Relaxed structures: F-43m BP(110) on Imma Zn2SnO4(100) [spinel (110)]

4 cells of BP(110) on 1 of Zn2SnO4(100), with [1-10] along [010]; the film is strained by −2.6% and −4.3% in the plane and +1.5% along its normal. The learned potential PET-MAD placed the film on the substrate, for up to three pairs of terminations. DFT then relaxed up to 6 Å on each side of the interface, with the rest of the substrate held and the rest of the film rigid, and the same atoms of each slab alone.

The strained slab of F-43m BP(110) alone (56 B and 56 P atoms), relaxed in r2SCAN+rVV10:
112
Lattice="6.236 0 0 0 8.6596 0 0 0 34.56" pbc="T T F"
P 1.713 2.028 6.501
P 4.831 2.027 6.501
P 1.713 6.357 6.502
P 4.831 6.357 6.502
B 0.154 1.083 7.023
B 3.272 1.083 7.023
B 0.154 5.413 7.023
B 3.272 5.413 7.023
B 1.713 2.965 8.32
B 4.83 2.965 8.321
P 0.153 4.064 8.348
P 3.272 4.064 8.348
B 1.713 7.295 8.321
B 4.831 7.295 8.321
P 0.154 8.394 8.348
P 3.272 8.394 8.348
B 0.154 0.797 9.99
B 3.271 0.797 9.99
P 1.712 1.901 9.957
P 4.831 1.901 9.958
B 0.154 5.127 9.99
B 3.272 5.127 9.99
P 1.713 6.231 9.958
P 4.831 6.23 9.958
B 1.712 2.958 11.593
B 4.83 2.958 11.593
P 0.153 4.059 11.6
P 3.271 4.059 11.601
B 1.712 7.288 11.593
B 4.83 7.288 11.593
P 0.153 8.388 11.601
P 3.271 8.389 11.601
B 0.152 0.792 13.218
B 3.27 0.792 13.218
P 1.711 1.895 13.218
P 4.829 1.895 13.218
B 0.152 5.122 13.218
B 3.27 5.122 13.218
P 1.711 6.225 13.218
P 4.829 6.225 13.218
B 1.711 2.957 14.843
B 4.829 2.957 14.843
P 0.152 4.06 14.843
P 3.27 4.06 14.843
B 1.711 7.287 14.843
B 4.829 7.287 14.843
P 0.152 8.39 14.843
P 3.27 8.39 14.843
B 0.152 0.792 16.468
B 3.27 0.792 16.468
P 1.711 1.895 16.468
P 4.829 1.895 16.468
B 0.152 5.122 16.468
B 3.27 5.122 16.468
P 1.711 6.225 16.468
P 4.829 6.225 16.468
B 1.711 2.957 18.093
B 4.829 2.957 18.093
P 0.152 4.06 18.092
P 3.27 4.06 18.092
B 1.711 7.287 18.093
B 4.829 7.287 18.093
P 0.152 8.39 18.092
P 3.27 8.39 18.092
B 0.152 0.792 19.717
B 3.27 0.792 19.717
P 1.711 1.895 19.717
P 4.829 1.895 19.717
B 0.152 5.122 19.717
B 3.27 5.122 19.717
P 1.711 6.225 19.717
P 4.829 6.225 19.717
B 1.711 2.957 21.342
B 4.829 2.957 21.342
P 0.152 4.06 21.342
P 3.27 4.06 21.342
B 1.711 7.287 21.342
B 4.829 7.287 21.342
P 0.152 8.39 21.342
P 3.27 8.39 21.342
B 0.152 0.792 22.967
B 3.27 0.792 22.967
P 1.711 1.895 22.967
P 4.829 1.895 22.967
B 0.152 5.122 22.967
B 3.27 5.122 22.967
P 1.711 6.225 22.967
P 4.829 6.225 22.967
B 1.714 2.959 24.574
B 4.832 2.959 24.574
P 0.154 4.066 24.6
P 3.272 4.066 24.6
B 1.714 7.289 24.574
B 4.832 7.289 24.574
P 0.154 8.396 24.6
P 3.272 8.396 24.6
B 0.154 0.796 26.247
B 3.272 0.796 26.247
P 1.713 1.894 26.209
P 4.831 1.894 26.209
B 0.154 5.126 26.247
B 3.272 5.126 26.247
P 1.713 6.224 26.209
P 4.831 6.224 26.209
B 1.71 3.232 27.534
B 4.827 3.232 27.534
B 1.71 7.562 27.534
B 4.827 7.562 27.534
P 0.151 4.166 28.041
P 3.269 4.166 28.041
P 0.151 8.496 28.041
P 3.269 8.496 28.041

The interface (56 B, 64 O, 56 P, 16 Sn and 32 Zn atoms), relaxed in r2SCAN+rVV10:
224
Lattice="6.236 0 0 0 8.6596 0 0 0 60.48" pbc="T T F"
O 4.678 8.449 6.885
O 1.559 8.485 6.928
Zn 4.679 6.546 7.09
Sn 0.044 0.073 8.163
Sn 3.076 0.074 8.161
O 3.232 6.504 8.308
O 6.124 6.5 8.308
O 0.079 2.069 8.395
O 3.04 2.07 8.394
Zn 1.561 5.753 8.677
Zn 4.679 2.835 8.755
O 4.678 8.624 9.639
Zn 1.561 2.143 9.749
O 1.56 8.603 9.683
Zn 4.676 6.604 9.912
O 1.56 4.321 9.966
O 4.676 4.372 9.966
Zn 4.676 1.171 11.278
O 0.1 2.283 11.341
O 3.015 2.283 11.341
O 3.209 6.367 11.343
O 6.143 6.367 11.342
Zn 1.559 7.493 11.313
Sn 3.12 4.318 11.36
Sn 6.234 4.318 11.358
O 1.559 4.324 12.741
O 4.677 4.335 12.741
Zn 1.559 2.165 12.838
Zn 4.677 6.495 12.838
O 1.559 0.006 12.935
O 4.677 8.654 12.935
Sn 0 0 14.334
Sn 3.118 0 14.334
O 0.106 2.038 14.334
O 3.013 2.038 14.334
Zn 4.677 3.108 14.334
Zn 1.559 5.552 14.334
O 3.224 6.622 14.334
O 6.13 6.622 14.334
O 1.559 0.006 15.733
O 4.677 8.654 15.733
Zn 1.559 2.165 15.83
Zn 4.677 6.495 15.83
O 1.559 4.324 15.927
O 4.677 4.335 15.927
Zn 4.677 1.222 17.326
O 0.106 2.292 17.326
O 3.013 2.292 17.326
Sn 0 4.33 17.326
Sn 3.118 4.33 17.326
O 3.224 6.368 17.326
O 6.13 6.368 17.326
Zn 1.559 7.438 17.326
O 1.559 4.324 18.726
O 4.677 4.335 18.726
Zn 1.559 2.165 18.823
Zn 4.677 6.495 18.823
O 1.559 0.006 18.92
O 4.677 8.654 18.92
Sn 0 0 20.319
Sn 3.118 0 20.319
O 0.106 2.038 20.319
O 3.013 2.038 20.319
Zn 4.677 3.108 20.319
Zn 1.559 5.552 20.319
O 3.224 6.622 20.319
O 6.13 6.622 20.319
O 1.559 0.006 21.718
O 4.677 8.654 21.718
Zn 1.559 2.165 21.815
Zn 4.677 6.495 21.815
O 1.559 4.324 21.912
O 4.677 4.335 21.912
Zn 4.677 1.222 23.311
O 0.106 2.292 23.311
O 3.013 2.292 23.311
Sn 0 4.33 23.311
Sn 3.118 4.33 23.311
O 3.224 6.368 23.311
O 6.13 6.368 23.311
Zn 1.559 7.438 23.311
O 1.559 4.324 24.71
O 4.677 4.335 24.71
Zn 1.559 2.165 24.807
Zn 4.677 6.495 24.807
O 1.559 0.006 24.904
O 4.677 8.654 24.904
O 0.092 2.034 26.29
O 3.026 2.034 26.29
Zn 4.677 3.145 26.311
Zn 1.559 5.521 26.341
O 3.221 6.618 26.29
O 6.133 6.618 26.291
Sn 0.001 8.65 26.286
Sn 3.118 8.65 26.286
O 1.559 0.025 27.692
O 4.677 0.005 27.686
Zn 1.559 2.261 27.73
Zn 4.677 6.471 27.855
O 4.678 4.213 28.018
O 1.559 4.306 27.976
Zn 4.677 1.496 28.938
Zn 1.559 7.183 28.959
O 3.194 6.31 29.159
O 6.16 6.31 29.159
O 0.152 2.262 29.271
O 2.967 2.262 29.271
Sn 0.005 4.34 29.417
Sn 3.114 4.34 29.417
Zn 1.559 1.457 30.632
O 4.678 4.22 30.805
O 1.56 4.302 30.841
B 4.678 3.478 32.075
P 0.007 6.833 32.146
P 3.114 6.833 32.146
B 1.56 3.589 32.163
P 0.028 2.383 32.294
P 3.093 2.383 32.294
B 4.678 7.739 32.645
B 1.56 7.797 32.602
P 4.678 4.631 33.806
P 1.56 4.676 33.834
B 3.131 5.765 33.867
B 6.226 5.765 33.867
P 1.56 0.382 34.002
P 4.678 0.385 33.987
B 0.007 1.472 33.978
B 3.114 1.472 33.978
B 1.561 3.643 35.513
B 4.678 3.64 35.513
P 3.125 6.821 35.526
P 6.232 6.821 35.526
P 0 2.546 35.563
P 3.121 2.545 35.563
B 1.56 7.92 35.572
B 4.678 7.932 35.577
P 1.56 0.351 37.176
P 4.678 0.356 37.178
B 0.003 1.461 37.171
B 3.118 1.461 37.171
P 1.56 4.69 37.157
P 4.678 4.688 37.158
B 0 5.785 37.166
B 3.121 5.785 37.166
P 0.002 2.52 38.79
P 3.12 2.52 38.79
B 1.56 3.623 38.79
B 4.678 3.623 38.79
P 0.002 6.85 38.79
P 3.12 6.85 38.79
B 1.56 7.953 38.79
B 4.678 7.953 38.79
P 1.561 0.355 40.415
P 4.679 0.355 40.415
B 0.001 1.458 40.415
B 3.119 1.458 40.415
P 1.561 4.685 40.415
P 4.679 4.685 40.415
B 0.001 5.788 40.415
B 3.119 5.788 40.415
P 0.002 2.52 42.039
P 3.12 2.52 42.039
B 1.56 3.623 42.04
B 4.678 3.623 42.04
P 0.002 6.85 42.039
P 3.12 6.85 42.039
B 1.56 7.953 42.04
B 4.678 7.953 42.04
P 1.561 0.355 43.664
P 4.679 0.355 43.664
B 0.001 1.458 43.664
B 3.119 1.458 43.664
P 1.561 4.685 43.664
P 4.679 4.685 43.664
B 0.001 5.788 43.664
B 3.119 5.788 43.664
P 0.002 2.52 45.289
P 3.12 2.52 45.289
B 1.56 3.623 45.289
B 4.678 3.623 45.289
P 0.002 6.85 45.289
P 3.12 6.85 45.289
B 1.56 7.953 45.289
B 4.678 7.953 45.289
P 1.561 0.355 46.914
P 4.679 0.355 46.914
B 0.001 1.458 46.914
B 3.119 1.458 46.914
P 1.561 4.685 46.914
P 4.679 4.685 46.914
B 0.001 5.788 46.914
B 3.119 5.788 46.914
P 0.002 2.52 48.538
P 3.12 2.52 48.538
B 1.56 3.623 48.539
B 4.678 3.623 48.539
P 0.002 6.85 48.538
P 3.12 6.85 48.538
B 1.56 7.953 48.539
B 4.678 7.953 48.539
B 0.004 1.456 50.146
B 3.122 1.456 50.146
B 0.004 5.786 50.146
B 3.122 5.786 50.146
P 1.563 0.349 50.172
P 4.681 0.349 50.172
P 1.563 4.679 50.172
P 4.681 4.679 50.172
P 0.004 2.521 51.781
P 3.121 2.521 51.781
B 1.562 3.619 51.819
B 4.68 3.619 51.819
P 0.004 6.851 51.781
P 3.121 6.851 51.781
B 1.562 7.949 51.819
B 4.68 7.949 51.819
B 0 1.183 53.106
B 3.118 1.183 53.106
B 0 5.513 53.106
B 3.118 5.513 53.106
P 1.559 0.249 53.613
P 4.677 0.249 53.613
P 1.559 4.579 53.613
P 4.677 4.579 53.613
